Relaxed surfaces of CaPt4Sn12 (Im-3)

Miller indices refer to the conventional cell with roughly a = 9.5 Å. A slab's termination, or an adsorbate's site, needn't be the most stable one. Unless it was free, the lattice is the bulk crystal's, which may come from another functional.

A (100) slab (3 Ca, 12 Pt and 36 Sn atoms), relaxed in r2SCAN:
51
Lattice="9.4645 0 0 0 9.4645 0 0 0 29.2168" pbc="T T F"
Sn 3.271 0.445 8.026
Sn 6.194 9.02 8.026
Sn 4.411 3.194 8.083
Sn 5.054 6.27 8.083
Pt 6.108 1.701 9.498
Pt 3.357 7.763 9.498
Sn 1.732 3.064 9.74
Sn 7.732 6.401 9.74
Sn 8.107 3.408 9.821
Sn 1.357 6.056 9.821
Ca 0 0 10.259
Sn 4.73 3.28 11.303
Sn 4.734 6.184 11.303
Sn 3.308 0.026 11.587
Sn 6.156 9.439 11.587
Pt 7.168 2.388 12.158
Pt 2.296 7.076 12.158
Pt 2.385 2.385 12.251
Pt 7.079 7.079 12.251
Sn 1.481 4.725 13.097
Sn 7.984 4.739 13.097
Sn 0.028 1.526 13.172
Sn 9.437 7.939 13.172
Sn 6.232 1.531 14.544
Sn 3.232 7.933 14.544
Ca 4.732 4.732 14.608
Sn 3.232 1.531 14.673
Sn 6.232 7.933 14.673
Sn 9.437 1.526 16.045
Sn 0.028 7.939 16.045
Sn 1.481 4.739 16.12
Sn 7.984 4.725 16.12
Pt 7.079 2.385 16.966
Pt 2.385 7.079 16.966
Pt 2.296 2.388 17.059
Pt 7.168 7.076 17.059
Sn 6.156 0.026 17.63
Sn 3.308 9.439 17.63
Sn 4.734 3.28 17.914
Sn 4.73 6.184 17.914
Ca 0 0 18.958
Sn 1.357 3.408 19.395
Sn 8.107 6.056 19.395
Sn 7.732 3.064 19.477
Sn 1.732 6.401 19.477
Pt 3.357 1.701 19.719
Pt 6.108 7.763 19.719
Sn 5.054 3.194 21.134
Sn 4.411 6.27 21.134
Sn 6.194 0.445 21.191
Sn 3.271 9.02 21.191

A (100) slab (3 Ca, 12 Pt and 36 Sn atoms), relaxed in r2SCAN with the first 17 atoms held:
51
Lattice="9.4645 0 0 0 9.4645 0 0 0 27.7348" pbc="T T F"
Sn 4.732 3.24 12.242
Sn 4.732 6.224 12.242
Sn 3.25 0 12.252
Sn 6.214 0 12.252
Pt 2.366 2.366 13.126
Pt 7.098 2.366 13.126
Pt 2.366 7.098 13.126
Pt 7.098 7.098 13.126
Sn 0 1.492 14.011
Sn 1.482 4.732 14.001
Sn 7.983 4.732 14.001
Sn 0 7.973 14.011
Sn 3.24 1.482 15.493
Sn 6.224 1.482 15.493
Ca 4.732 4.732 15.493
Sn 3.24 7.983 15.493
Sn 6.224 7.983 15.493
Sn 1.517 4.732 7.665
Sn 7.948 4.732 7.665
Sn 0 1.441 7.8
Sn 0 8.023 7.8
Pt 2.346 2.378 8.476
Pt 7.119 2.378 8.476
Pt 2.346 7.086 8.476
Pt 7.119 7.086 8.476
Sn 3.217 0 9.249
Sn 6.247 0 9.249
Sn 4.732 3.239 9.237
Sn 4.732 6.226 9.237
Sn 1.462 3.235 10.788
Sn 8.003 3.235 10.788
Sn 1.462 6.23 10.788
Sn 8.003 6.23 10.788
Ca 0 0 11.118
Sn 0 1.538 16.864
Sn 0 7.926 16.864
Sn 1.525 4.732 17.032
Sn 7.94 4.732 17.032
Pt 2.341 2.346 17.944
Pt 7.123 2.346 17.944
Pt 2.341 7.118 17.944
Pt 7.123 7.118 17.944
Sn 3.314 0 18.47
Sn 6.151 0 18.47
Sn 4.732 3.327 18.596
Sn 4.732 6.138 18.596
Ca 0 0 19.574
Sn 1.484 3.305 20.24
Sn 7.981 3.305 20.24
Sn 1.484 6.159 20.24
Sn 7.981 6.159 20.24

A (110) slab (2 Ca, 8 Pt and 24 Sn atoms), relaxed in r2SCAN with the first 12 atoms held:
34
Lattice="8.1965 0 0 -2.7322 7.7278 0 0 0 27.35" pbc="T T F"
Pt 4.098 0 11.904
Pt -1.366 3.864 11.904
Ca 2.732 3.864 11.904
Sn -0.006 1.819 12.959
Sn 3.747 7.127 12.959
Sn -0.006 5.8 13.148
Sn 3.747 1.319 14.202
Sn 5.47 3.755 14.202
Sn -1.717 7.01 15.243
Pt 1.366 1.932 15.25
Sn 1.717 4.582 15.257
Pt 4.098 5.796 15.25
Sn 3.506 0.684 7.292
Sn -1.558 6.736 7.967
Sn 6.944 0.961 8.609
Pt 1.28 1.826 8.605
Sn 3.403 3.48 8.599
Pt 4.132 6.011 8.647
Sn 1.648 6.478 9.537
Sn 0.062 3.971 9.63
Sn 5.209 2.113 10.634
Sn 1.725 0.595 10.892
Sn 5.479 5.916 10.925
Sn 5.429 0.092 16.315
Sn 7.175 2.557 16.262
Sn 0.002 5.736 17.303
Sn 4.476 4.592 17.646
Sn 2.633 2.276 17.657
Ca 0.346 0.025 18.295
Pt 3.847 0.063 18.475
Pt -1.284 3.823 18.586
Sn 5.658 1.701 19.374
Sn 1.189 4.074 19.659
Sn 3.086 6.343 19.733

A (310) slab (4 Ca, 16 Pt and 48 Sn atoms), relaxed in r2SCAN with the first 23 atoms held:
68
Lattice="9.4645 0 0 -4.7323 14.9647 0 0 0 27.1541" pbc="T T F"
Sn 0 14.402 11.44
Sn 1.482 4.408 11.525
Sn 7.983 4.408 11.525
Sn 4.732 9.36 11.603
Pt 2.366 0 12.549
Pt 7.098 0 12.549
Sn 4.732 5.605 13.496
Sn -1.482 10.556 13.574
Sn 1.482 10.556 13.574
Sn 0 0.562 13.658
Pt 2.366 4.489 14.046
Pt 7.098 4.489 14.046
Sn -1.492 7.014 13.955
Sn 1.492 7.014 13.955
Ca 4.732 11.972 14.046
Sn 3.24 1.965 14.136
Sn 6.224 1.965 14.136
Sn 4.732 8.417 14.433
Sn -1.482 13.387 14.517
Sn 1.482 13.387 14.517
Sn 0 3.374 14.595
Pt -2.366 8.979 15.542
Pt 2.366 8.979 15.542
Sn 0 2.302 7.619
Sn 3.296 7.773 7.788
Sn 6.168 7.773 7.788
Pt 2.371 1.296 8.117
Pt 7.094 1.296 8.117
Sn -3.269 13.765 8.182
Sn 3.269 13.765 8.182
Sn 3.293 3.768 8.335
Sn 6.172 3.768 8.335
Sn -3.236 10.754 8.509
Sn 3.236 10.754 8.509
Sn 0 5.076 8.586
Sn 4.732 0.383 8.688
Ca 0 8.761 8.689
Pt 2.3 5.988 9.455
Pt 7.165 5.988 9.455
Sn 4.732 6.532 10.53
Sn 1.51 1.593 10.598
Sn 7.955 1.593 10.598
Sn 0 11.616 10.695
Pt -2.344 10.432 11.011
Pt 2.344 10.432 11.011
Sn -3.277 12.959 11.063
Sn 3.277 12.959 11.063
Sn -1.527 7.872 11.247
Sn 1.527 7.872 11.247
Ca 4.732 2.944 11.45
Sn 0 9.775 16.408
Sn 3.258 4.656 16.552
Sn 6.207 4.656 16.552
Ca 0 5.925 16.634
Sn 4.732 14.584 16.566
Sn 3.217 0.996 16.931
Sn 6.248 0.996 16.931
Sn -3.303 11.018 16.985
Sn 3.303 11.018 16.985
Pt -2.369 13.46 16.99
Pt 2.369 13.46 16.99
Sn 0 2.46 17.398
Sn 3.291 7.459 17.477
Sn 6.174 7.459 17.477
Sn 0 12.481 17.539
Pt 2.346 3.028 18.333
Pt 7.118 3.028 18.333
Sn 4.732 2.985 19.261

A (301) slab (4 Ca, 16 Pt and 48 Sn atoms), relaxed in r2SCAN with the first 27 atoms held:
68
Lattice="9.4645 0 0 4.7323 14.9647 0 0 0 27.1729" pbc="T T F"
Sn 4.732 2.443 11.446
Sn 4.732 12.359 11.628
Sn 7.973 9.069 12.093
Sn 10.956 9.069 12.093
Sn 3.25 5.514 12.481
Sn 6.214 5.514 12.481
Sn 1.482 0.472 12.643
Sn 7.983 0.472 12.643
Pt 2.366 2.993 12.562
Pt 7.098 2.993 12.562
Sn 7.973 11.881 13.03
Sn 10.956 11.881 13.03
Sn 4.732 8.591 13.496
Sn 9.465 3.543 13.677
Ca 4.732 0 14.058
Pt 2.366 7.482 14.058
Pt 7.098 7.482 14.058
Sn 4.732 11.422 14.439
Sn 9.465 6.373 14.621
Sn 3.24 3.083 15.086
Sn 6.224 3.083 15.086
Sn 6.214 14.493 15.474
Sn 12.715 14.493 15.474
Sn 7.983 9.451 15.636
Sn 10.947 9.451 15.636
Pt 7.098 11.972 15.555
Pt 11.831 11.972 15.555
Sn 9.465 5.438 7.84
Pt 2.377 4.487 8.239
Pt 7.088 4.487 8.239
Sn 4.732 3.506 8.698
Ca 4.732 11.903 8.666
Sn 9.465 8.153 8.797
Sn 1.468 0.157 9.159
Sn 7.997 0.157 9.159
Sn 8.03 11.443 9.546
Sn 10.899 11.443 9.546
Pt 7.085 9.01 9.587
Pt 11.844 9.01 9.587
Sn 3.21 6.5 9.67
Sn 6.254 6.5 9.67
Sn 1.477 2.909 10.071
Sn 7.987 2.909 10.071
Sn 4.732 9.479 10.735
Sn 9.465 14.607 10.674
Pt 7.118 13.465 11.007
Pt 11.811 13.465 11.007
Ca 9.465 5.909 11.442
Sn 3.268 5.885 15.952
Sn 6.197 5.885 15.952
Sn 9.465 12.644 16.548
Sn 9.465 2.696 16.574
Ca 4.732 8.761 16.723
Pt 2.381 1.509 17.125
Pt 7.083 1.509 17.125
Sn 4.732 0.362 17.531
Sn 9.465 5.591 17.496
Sn 6.321 11.452 18.083
Sn 12.608 11.452 18.083
Sn 3.177 3.713 18.356
Sn 6.287 3.713 18.356
Pt 2.411 6.309 18.421
Pt 7.054 6.309 18.421
Sn 7.97 8.802 18.544
Sn 10.959 8.802 18.544
Sn 6.208 14.396 18.588
Sn 12.721 14.396 18.588
Sn 4.732 6.404 19.538
